Relaxed crystal structures

Ni2CoSi (P4/mmm), relaxed in r2SCAN:
{"group": "P4/mmm", "cell": {"a": 3.437, "c": 3.534}, "sites": [["Si", "1a", 0, 0, 0], ["Co", "1c", 0.5, 0.5, 0], ["Ni", "2e", 0, 0.5, 0.5]]}

CoNi2B (Pnma), relaxed in r2SCAN:
{"group": "Pnma", "cell": {"a": 5.195, "b": 6.507, "c": 4.375}, "sites": [["Ni", "8d", 0.1792, 0.0617, 0.3478], ["Co", "4c", 0.0225, 0.25, 0.8728], ["B", "4c", 0.8794, 0.25, 0.4393]]}

CoNi2Zn (P4/mmm), relaxed in r2SCAN:
{"group": "P4/mmm", "cell": {"a": 3.996, "c": 2.84}, "sites": [["Zn", "1a", 0, 0, 0], ["Co", "1c", 0.5, 0.5, 0], ["Ni", "2e", 0, 0.5, 0.5]]}

Ni2CuZn (P4/mmm), relaxed in r2SCAN:
{"group": "P4/mmm", "cell": {"a": 3.522, "c": 7.265}, "sites": [["Zn", "2g", 0, 0, 0.2431], ["Ni", "2h", 0.5, 0.5, 0.2451], ["Ni", "2f", 0, 0.5, 0], ["Cu", "2e", 0, 0.5, 0.5]]}

Ni2CuAl (P4/mmm), relaxed in r2SCAN:
{"group": "P4/mmm", "cell": {"a": 3.524, "c": 7.244}, "sites": [["Al", "2g", 0, 0, 0.2356], ["Ni", "2h", 0.5, 0.5, 0.2482], ["Ni", "2f", 0, 0.5, 0], ["Cu", "2e", 0, 0.5, 0.5]]}

Ni2CuZn (P4/mmm), relaxed in r2SCAN:
{"group": "P4/mmm", "cell": {"a": 7.052, "c": 3.62}, "sites": [["Zn", "1a", 0, 0, 0], ["Zn", "1c", 0.5, 0.5, 0], ["Zn", "2f", 0, 0.5, 0], ["Ni", "4j", 0.2518, 0.2518, 0], ["Ni", "4o", 0.2541, 0.5, 0.5], ["Cu", "4m", 0.2518, 0, 0.5]]}

Ni2CuAl (P4/mmm), relaxed in r2SCAN:
{"group": "P4/mmm", "cell": {"a": 7.025, "c": 3.636}, "sites": [["Al", "1a", 0, 0, 0], ["Al", "1c", 0.5, 0.5, 0], ["Al", "2f", 0, 0.5, 0], ["Ni", "4j", 0.2495, 0.2495, 0], ["Ni", "4o", 0.2503, 0.5, 0.5], ["Cu", "4m", 0.2509, 0, 0.5]]}

Ni2CuZn (Pmma), relaxed in r2SCAN:
{"group": "Pmma", "cell": {"a": 4.989, "b": 3.606, "c": 5.002}, "sites": [["Cu", "2b", 0, 0.5, 0], ["Ni", "2d", 0, 0.5, 0.5], ["Ni", "2e", 0.25, 0, 0.2516], ["Zn", "2e", 0.25, 0, 0.7446]]}

Ni2CuAl (P4/mmm), relaxed in r2SCAN:
{"group": "P4/mmm", "cell": {"a": 3.667, "c": 3.332}, "sites": [["Ni", "2e", 0, 0.5, 0.5], ["Cu", "1a", 0, 0, 0], ["Al", "1c", 0.5, 0.5, 0]]}

Ni2CuAl (I4/mmm), relaxed in r2SCAN:
{"group": "I4/mmm", "cell": {"a": 3.734, "c": 6.455}, "sites": [["Al", "2a", 0, 0, 0], ["Cu", "2b", 0, 0, 0.5], ["Ni", "4d", 0, 0.5, 0.25]]}

Ni2CuAl (Pmma), relaxed in r2SCAN:
{"group": "Pmma", "cell": {"a": 4.966, "b": 3.643, "c": 4.962}, "sites": [["Cu", "2b", 0, 0.5, 0], ["Ni", "2d", 0, 0.5, 0.5], ["Ni", "2e", 0.25, 0, 0.2366], ["Al", "2e", 0.25, 0, 0.7278]]}
